Relaxed structures from a DFT study of Rh on Ag's site at the top of the slip by 1/6[11-2] on (111) in Ag (Fm-3m)

They can include metastable forms and reference structures, such as a clean host or a free molecule. Learned potentials proposed many of the starting structures, and made any amorphous part.

A guest at one site (Ag107Rh), relaxed in r2SCAN with the slip held:
108
Lattice="8.7081 -5.0276 0 0 10.0552 0 0.7547 0.4357 21.4072" pbc="T T T"
Ag 5.803 -1.675 1.149
Ag 8.707 -1.676 1.149
Ag 1.451 0.838 1.15
Ag 4.354 0.839 1.15
Ag 7.257 0.838 1.148
Ag 2.903 3.351 1.15
Ag 1.451 5.863 1.149
Ag 4.355 5.866 1.148
Ag 2.902 8.378 1.149
Ag 5.808 3.353 1.151
Ag 8.708 3.352 1.151
Ag 7.257 5.865 1.151
Ag 8.708 -3.352 3.526
Ag 4.346 -0.834 3.529
Ag 7.255 -0.838 3.52
Ag 2.903 1.676 3.525
Ag 5.807 1.677 3.52
Ag 8.708 1.675 3.521
Ag 1.451 4.181 3.529
Ag 4.355 4.19 3.52
Ag 7.265 4.194 3.533
Ag 2.902 6.701 3.52
Ag 5.805 6.704 3.521
Ag 1.452 9.218 3.526
Ag 7.249 -2.51 5.886
Ag 2.886 0.011 5.911
Ag 5.799 0.004 5.893
Ag 8.707 -0.006 5.891
Ag 1.452 2.494 5.911
Ag 4.362 2.518 5.887
Ag 7.262 2.516 5.895
Ag 2.903 5.02 5.893
Ag 5.81 5.032 5.895
Ag 8.727 5.038 5.916
Ag 1.451 7.533 5.886
Ag 4.348 7.543 5.891
Ag 8.722 -1.701 8.25
Rh 1.453 0.839 8.246
Ag 2.888 8.404 8.25
Ag 5.807 -1.677 8.256
Ag 4.315 0.834 8.259
Ag 7.255 0.84 8.256
Ag 2.88 3.32 8.259
Ag 5.802 3.35 8.26
Ag 8.731 3.384 8.26
Ag 1.451 5.867 8.256
Ag 4.355 5.863 8.256
Ag 7.296 5.87 8.26
Ag 6.562 -2.915 10.691
Ag 2.194 -0.388 10.652
Ag 5.108 -0.404 10.691
Ag 8.015 -0.404 10.684
Ag 0.761 2.094 10.652
Ag 3.653 2.109 10.687
Ag 6.562 2.111 10.695
Ag 2.205 4.626 10.691
Ag 5.109 4.627 10.695
Ag 8.015 4.627 10.69
Ag 0.756 7.14 10.691
Ag 3.658 7.143 10.684
Ag 5.111 -2.081 13.059
Ag 8.021 -2.079 13.051
Ag 0.758 0.437 13.052
Ag 3.655 0.433 13.055
Ag 6.558 0.433 13.061
Ag 2.202 2.949 13.055
Ag 5.103 2.946 13.058
Ag 8.011 2.951 13.063
Ag 0.753 5.467 13.059
Ag 3.654 5.463 13.061
Ag 6.561 5.463 13.063
Ag 2.21 7.986 13.051
Ag 8.013 -3.754 15.43
Ag 3.659 -1.241 15.432
Ag 6.561 -1.242 15.431
Ag 2.207 1.274 15.431
Ag 5.109 1.273 15.432
Ag 8.01 1.273 15.432
Ag 0.755 3.789 15.432
Ag 3.657 3.788 15.432
Ag 6.558 3.786 15.433
Ag 2.205 6.303 15.431
Ag 5.108 6.301 15.432
Ag 0.755 8.817 15.43
Ag 6.561 -2.917 17.805
Ag 2.206 -0.402 17.805
Ag 5.109 -0.402 17.807
Ag 8.011 -0.403 17.808
Ag 0.755 2.112 17.805
Ag 3.659 2.112 17.807
Ag 6.56 2.111 17.808
Ag 2.206 4.625 17.807
Ag 5.108 4.626 17.808
Ag 8.011 4.625 17.805
Ag 0.755 7.14 17.805
Ag 3.657 7.139 17.808
Ag 5.109 -2.078 20.18
Ag 8.012 -2.079 20.182
Ag 0.754 0.435 20.181
Ag 3.657 0.436 20.182
Ag 6.56 0.436 20.183
Ag 2.206 2.949 20.182
Ag 8.012 2.95 20.182
Ag 5.11 2.95 20.183
Ag 0.754 5.463 20.18
Ag 3.657 5.463 20.183
Ag 6.561 5.464 20.182
Ag 2.206 7.978 20.182

A guest at one site (Ag107Rh), relaxed in r2SCAN with the slip held:
108
Lattice="8.7081 -5.0276 0 0 10.0552 0 0.7547 0.4357 21.4072" pbc="T T T"
Ag 5.805 -1.678 1.149
Ag 8.707 -1.675 1.149
Ag 8.71 3.353 1.148
Ag 1.449 5.866 1.149
Ag 7.258 5.866 1.148
Ag 2.903 8.378 1.149
Ag 1.459 0.842 1.16
Ag 4.354 0.838 1.156
Ag 7.249 0.842 1.159
Ag 2.903 3.352 1.156
Ag 5.805 3.352 1.155
Ag 4.354 5.857 1.159
Ag 8.713 -3.347 3.522
Ag 4.354 -0.847 3.515
Ag 7.25 -0.836 3.522
Ag 2.92 1.686 3.544
Ag 5.788 1.686 3.544
Ag 8.702 1.681 3.522
Ag 1.444 4.194 3.515
Ag 4.354 4.17 3.544
Ag 7.265 4.194 3.515
Ag 2.901 6.697 3.522
Ag 5.807 6.696 3.522
Ag 1.458 9.219 3.522
Ag 7.257 -2.513 5.885
Ag 2.919 0.029 5.885
Ag 5.789 0.029 5.884
Ag 8.709 0 5.884
Ag 1.485 2.513 5.885
Rh 4.353 2.513 5.88
Ag 7.223 2.514 5.885
Ag 2.92 4.999 5.884
Ag 5.789 4.998 5.885
Ag 8.708 5.028 5.886
Ag 1.452 7.541 5.885
Ag 4.354 7.542 5.884
Ag 5.807 -1.669 8.247
Ag 8.716 -1.68 8.25
Ag 4.357 0.86 8.223
Ag 2.923 3.343 8.223
Ag 5.784 3.339 8.224
Ag 8.7 3.346 8.249
Ag 1.458 5.864 8.247
Ag 7.248 5.862 8.249
Ag 2.903 8.388 8.25
Ag 1.442 0.833 8.258
Ag 7.265 0.832 8.254
Ag 4.353 5.876 8.254
Ag 6.556 -2.915 10.688
Ag 2.206 -0.403 10.694
Ag 5.105 -0.394 10.677
Ag 8.01 -0.404 10.688
Ag 0.754 2.112 10.694
Ag 3.656 2.111 10.681
Ag 6.562 2.118 10.682
Ag 2.211 4.618 10.677
Ag 5.115 4.624 10.682
Ag 8.013 4.626 10.687
Ag 0.753 7.135 10.688
Ag 3.655 7.139 10.688
Ag 5.107 -2.077 13.061
Ag 8.01 -2.078 13.063
Ag 0.753 0.435 13.064
Ag 3.658 0.437 13.06
Ag 6.56 0.436 13.058
Ag 2.208 2.95 13.06
Ag 5.109 2.95 13.059
Ag 8.013 2.949 13.062
Ag 0.755 5.461 13.061
Ag 3.658 5.464 13.058
Ag 6.56 5.465 13.062
Ag 2.205 7.976 13.063
Ag 8.011 -3.753 15.438
Ag 3.658 -1.239 15.434
Ag 6.559 -1.24 15.436
Ag 2.206 1.273 15.434
Ag 5.109 1.273 15.434
Ag 8.011 1.274 15.436
Ag 0.755 3.787 15.434
Ag 3.657 3.788 15.434
Ag 6.561 3.788 15.435
Ag 2.206 6.3 15.436
Ag 5.108 6.3 15.436
Ag 0.755 8.814 15.438
Ag 6.56 -2.916 17.811
Ag 2.207 -0.402 17.811
Ag 5.109 -0.402 17.812
Ag 8.011 -0.402 17.809
Ag 0.755 2.113 17.811
Ag 3.656 2.111 17.81
Ag 6.56 2.112 17.812
Ag 2.206 4.625 17.812
Ag 5.109 4.625 17.812
Ag 8.012 4.625 17.812
Ag 0.754 7.139 17.811
Ag 3.657 7.139 17.809
Ag 5.108 -2.08 20.185
Ag 8.012 -2.078 20.185
Ag 0.757 0.437 20.186
Ag 3.658 0.436 20.187
Ag 6.56 0.435 20.186
Ag 2.207 2.95 20.187
Ag 5.108 2.949 20.187
Ag 8.011 2.95 20.187
Ag 0.752 5.464 20.185
Ag 3.657 5.463 20.186
Ag 6.56 5.463 20.187
Ag 2.207 7.977 20.185

A guest at one site (Ag107Rh), relaxed in r2SCAN with the slip held:
108
Lattice="8.7081 -5.0276 0 0 10.0552 0 0.7547 0.4357 21.4072" pbc="T T T"
Ag 8.702 -1.672 1.146
Ag 5.812 3.356 1.145
Ag 2.903 8.372 1.146
Ag 5.799 -1.674 1.151
Ag 1.469 0.848 1.174
Ag 4.337 0.848 1.175
Ag 7.251 0.842 1.152
Ag 2.903 3.332 1.175
Ag 8.714 3.354 1.151
Ag 1.45 5.859 1.151
Ag 4.355 5.859 1.152
Ag 7.261 5.87 1.151
Ag 8.741 -3.352 3.514
Ag 4.337 -0.809 3.514
Ag 7.257 -0.838 3.514
Rh 2.903 1.676 3.514
Ag 5.772 1.676 3.515
Ag 8.708 1.675 3.514
Ag 1.468 4.161 3.514
Ag 4.338 4.161 3.515
Ag 7.257 4.19 3.514
Ag 2.903 6.704 3.514
Ag 5.805 6.704 3.514
Ag 1.468 9.246 3.514
Ag 7.262 -2.518 5.877
Ag 2.902 0.021 5.853
Ag 5.812 -0.004 5.882
Ag 8.714 -0.002 5.877
Ag 1.469 2.503 5.853
Ag 4.336 2.503 5.853
Ag 7.252 2.509 5.877
Ag 2.902 5.035 5.882
Ag 5.799 5.026 5.877
Ag 8.701 5.024 5.883
Ag 1.451 7.548 5.877
Ag 4.355 7.548 5.877
Ag 5.807 -1.676 8.25
Ag 8.716 -1.679 8.24
Ag 1.452 0.838 8.244
Ag 4.353 0.838 8.243
Ag 7.257 0.837 8.249
Ag 5.797 3.347 8.239
Ag 2.902 3.351 8.243
Ag 1.452 5.867 8.25
Ag 4.353 5.866 8.249
Ag 2.904 8.388 8.24
Ag 8.707 3.352 8.251
Ag 7.256 5.865 8.251
Ag 6.559 -2.916 10.69
Ag 2.206 -0.402 10.687
Ag 5.11 -0.402 10.69
Ag 8.011 -0.404 10.688
Ag 0.755 2.111 10.687
Ag 3.658 2.112 10.687
Ag 6.561 2.113 10.688
Ag 2.207 4.626 10.69
Ag 5.11 4.626 10.688
Ag 8.01 4.625 10.691
Ag 0.754 7.138 10.69
Ag 3.656 7.14 10.688
Ag 5.108 -2.078 13.065
Ag 8.012 -2.078 13.063
Ag 0.754 0.435 13.063
Ag 3.658 0.435 13.064
Ag 6.56 0.436 13.065
Ag 2.206 2.95 13.064
Ag 8.012 2.949 13.067
Ag 5.11 2.95 13.064
Ag 0.754 5.463 13.065
Ag 3.658 5.462 13.065
Ag 6.56 5.464 13.067
Ag 2.206 7.978 13.063
Ag 8.012 -3.753 15.44
Ag 3.657 -1.24 15.44
Ag 6.56 -1.24 15.438
Ag 2.205 1.273 15.438
Ag 5.109 1.274 15.441
Ag 8.011 1.274 15.44
Ag 0.755 3.787 15.44
Ag 3.657 3.787 15.441
Ag 6.56 3.787 15.44
Ag 2.206 6.301 15.438
Ag 5.109 6.301 15.44
Ag 0.756 8.815 15.44
Ag 6.561 -2.916 17.815
Ag 2.206 -0.402 17.817
Ag 5.109 -0.403 17.816
Ag 8.01 -0.401 17.815
Ag 0.755 2.112 17.817
Ag 3.657 2.111 17.816
Ag 6.56 2.112 17.816
Ag 2.206 4.625 17.816
Ag 5.109 4.625 17.816
Ag 8.013 4.626 17.816
Ag 0.755 7.139 17.815
Ag 3.657 7.137 17.815
Ag 5.108 -2.079 20.186
Ag 8.011 -2.077 20.187
Ag 0.762 0.44 20.196
Ag 3.658 0.436 20.193
Ag 6.553 0.44 20.196
Ag 2.207 2.95 20.193
Ag 5.108 2.949 20.192
Ag 8.012 2.95 20.186
Ag 0.753 5.463 20.186
Ag 3.657 5.455 20.196
Ag 6.561 5.464 20.186
Ag 2.207 7.976 20.187

A guest at one site (Ag107Rh), relaxed in r2SCAN with the slip held:
108
Lattice="8.7081 -5.0276 0 0 10.0552 0 0.7547 0.4357 21.4072" pbc="T T T"
Ag 5.805 -1.676 1.143
Ag 8.725 -1.705 1.143
Rh 1.451 0.838 1.143
Ag 4.321 0.838 1.144
Ag 7.257 0.837 1.143
Ag 2.886 3.323 1.144
Ag 5.805 3.352 1.143
Ag 8.724 3.381 1.143
Ag 1.451 5.866 1.143
Ag 4.354 5.866 1.143
Ag 7.29 5.865 1.143
Ag 2.886 8.408 1.143
Ag 8.726 -3.362 3.482
Ag 4.36 -0.842 3.512
Ag 7.263 -0.84 3.506
Ag 2.885 1.666 3.483
Ag 5.801 1.672 3.506
Ag 8.707 1.682 3.506
Ag 1.451 4.197 3.512
Ag 4.348 4.188 3.506
Ag 7.25 4.186 3.512
Ag 2.904 6.71 3.506
Ag 5.811 6.7 3.506
Ag 1.451 9.238 3.482
Ag 7.264 -2.518 5.869
Ag 2.902 0 5.871
Ag 5.806 -0.001 5.878
Ag 8.709 0.001 5.878
Ag 1.451 2.513 5.871
Ag 4.347 2.51 5.868
Ag 7.256 2.513 5.879
Ag 2.902 5.028 5.878
Ag 5.804 5.027 5.879
Ag 8.709 5.028 5.872
Ag 1.451 7.55 5.869
Ag 4.356 7.541 5.878
Ag 8.708 -1.675 8.249
Ag 1.452 0.838 8.248
Ag 4.353 0.838 8.248
Ag 2.902 3.351 8.248
Ag 5.804 3.351 8.249
Ag 8.708 3.352 8.249
Ag 7.257 5.865 8.249
Ag 2.903 8.379 8.249
Ag 5.807 -1.676 8.25
Ag 7.256 0.838 8.251
Ag 1.452 5.867 8.25
Ag 4.354 5.865 8.251
Ag 6.561 -2.916 10.693
Ag 2.206 -0.402 10.692
Ag 5.108 -0.402 10.693
Ag 8.011 -0.403 10.694
Ag 0.754 2.112 10.692
Ag 3.659 2.112 10.693
Ag 6.561 2.112 10.694
Ag 2.206 4.624 10.693
Ag 5.109 4.626 10.694
Ag 8.011 4.625 10.692
Ag 0.755 7.14 10.693
Ag 3.657 7.139 10.694
Ag 5.108 -2.078 13.068
Ag 8.012 -2.078 13.07
Ag 0.754 0.435 13.068
Ag 3.657 0.436 13.07
Ag 6.56 0.436 13.069
Ag 2.206 2.949 13.07
Ag 5.109 2.95 13.069
Ag 8.012 2.95 13.069
Ag 0.754 5.463 13.068
Ag 3.657 5.463 13.069
Ag 6.561 5.464 13.069
Ag 2.206 7.978 13.07
Ag 8.012 -3.754 15.446
Ag 3.657 -1.241 15.444
Ag 6.558 -1.239 15.444
Ag 2.206 1.273 15.445
Ag 5.108 1.274 15.445
Ag 8.012 1.274 15.443
Ag 0.754 3.787 15.444
Ag 3.657 3.787 15.445
Ag 6.562 3.788 15.444
Ag 2.206 6.299 15.444
Ag 5.109 6.302 15.443
Ag 0.755 8.815 15.446
Ag 6.56 -2.915 17.816
Ag 2.206 -0.402 17.822
Ag 5.101 -0.398 17.825
Ag 8.01 -0.402 17.815
Ag 0.755 2.112 17.822
Ag 3.657 2.111 17.821
Ag 6.561 2.112 17.815
Ag 2.206 4.617 17.825
Ag 5.11 4.626 17.815
Ag 8.018 4.629 17.826
Ag 0.755 7.138 17.816
Ag 3.657 7.138 17.815
Ag 5.103 -2.076 20.188
Ag 8.005 -2.074 20.182
Ag 0.772 0.446 20.211
Ag 3.64 0.446 20.212
Ag 6.555 0.44 20.188
Ag 2.206 2.929 20.212
Ag 5.115 2.953 20.182
Ag 8.017 2.951 20.188
Ag 0.754 5.457 20.188
Ag 3.658 5.457 20.188
Ag 6.565 5.468 20.188
Ag 2.206 7.97 20.182

A guest at one site (Ag107Rh), relaxed in r2SCAN with the slip held:
108
Lattice="8.7081 -5.0276 0 0 10.0552 0 0.7547 0.4357 21.4072" pbc="T T T"
Ag 5.811 -1.678 1.135
Ag 8.708 -1.668 1.14
Ag 1.434 0.828 1.112
Ag 4.349 0.834 1.135
Ag 7.256 0.844 1.135
Ag 2.897 3.35 1.135
Ag 5.799 3.348 1.141
Ag 8.708 3.372 1.111
Ag 1.452 5.872 1.135
Ag 4.359 5.862 1.135
Ag 7.274 5.855 1.111
Ag 2.909 8.375 1.14
Ag 8.708 -3.352 3.501
Ag 4.354 -0.839 3.507
Ag 7.257 -0.837 3.508
Ag 2.896 1.672 3.497
Ag 5.804 1.675 3.508
Ag 8.708 1.684 3.498
Ag 1.451 4.191 3.507
Ag 4.353 4.189 3.508
Ag 7.257 4.19 3.502
Ag 2.904 6.703 3.508
Ag 5.813 6.699 3.498
Ag 1.451 9.217 3.501
Ag 7.257 -2.513 5.878
Ag 2.902 0 5.877
Ag 5.805 0 5.879
Ag 8.708 0.002 5.879
Ag 1.451 2.514 5.877
Ag 4.352 2.513 5.878
Ag 7.257 2.514 5.878
Ag 2.902 5.027 5.879
Ag 5.806 5.027 5.878
Ag 8.708 5.028 5.877
Ag 1.452 7.541 5.878
Ag 4.356 7.54 5.879
Ag 5.806 -1.676 8.256
Ag 8.708 -1.676 8.253
Ag 1.452 0.838 8.254
Ag 4.353 0.837 8.254
Ag 7.257 0.838 8.253
Ag 2.902 3.352 8.254
Ag 5.805 3.352 8.254
Ag 8.708 3.352 8.253
Ag 1.452 5.866 8.256
Ag 4.354 5.865 8.253
Ag 7.257 5.865 8.253
Ag 2.903 8.38 8.253
Ag 6.56 -2.917 10.699
Ag 2.206 -0.402 10.699
Ag 5.109 -0.402 10.698
Ag 8.011 -0.403 10.696
Ag 0.755 2.112 10.699
Ag 3.658 2.112 10.698
Ag 6.561 2.112 10.697
Ag 2.206 4.625 10.698
Ag 5.109 4.626 10.697
Ag 8.011 4.625 10.697
Ag 0.754 7.14 10.699
Ag 3.657 7.139 10.696
Ag 5.107 -2.077 13.073
Ag 8.011 -2.078 13.074
Ag 0.754 0.436 13.075
Ag 3.657 0.436 13.074
Ag 6.561 0.436 13.073
Ag 2.206 2.949 13.074
Ag 8.012 2.95 13.075
Ag 5.11 2.95 13.074
Ag 0.755 5.461 13.073
Ag 3.658 5.464 13.073
Ag 6.56 5.463 13.075
Ag 2.206 7.977 13.074
Ag 6.559 -1.24 15.444
Ag 5.11 1.274 15.444
Ag 8.012 1.273 15.445
Ag 3.658 3.788 15.444
Ag 2.205 6.3 15.444
Ag 5.108 6.302 15.445
Ag 8.012 -3.754 15.451
Ag 3.65 -1.236 15.454
Ag 2.206 1.273 15.45
Ag 0.755 3.779 15.454
Ag 6.567 3.792 15.455
Ag 0.755 8.816 15.451
Ag 6.554 -2.912 17.811
Ag 2.189 -0.392 17.841
Ag 5.103 -0.398 17.817
Ag 8.01 -0.409 17.817
Ag 0.755 2.091 17.841
Ag 3.664 2.115 17.811
Ag 6.566 2.113 17.817
Ag 2.207 4.619 17.817
Ag 5.113 4.63 17.817
Ag 8.029 4.636 17.84
Ag 0.755 7.132 17.811
Ag 3.651 7.142 17.817
Ag 5.109 -2.078 20.18
Ag 8.028 -2.107 20.18
Rh 0.755 0.436 20.18
Ag 3.624 0.436 20.18
Ag 6.56 0.435 20.18
Ag 2.19 2.921 20.18
Ag 5.109 2.95 20.18
Ag 8.028 2.978 20.179
Ag 0.755 5.463 20.18
Ag 3.657 5.464 20.18
Ag 6.593 5.463 20.179
Ag 2.189 8.006 20.18
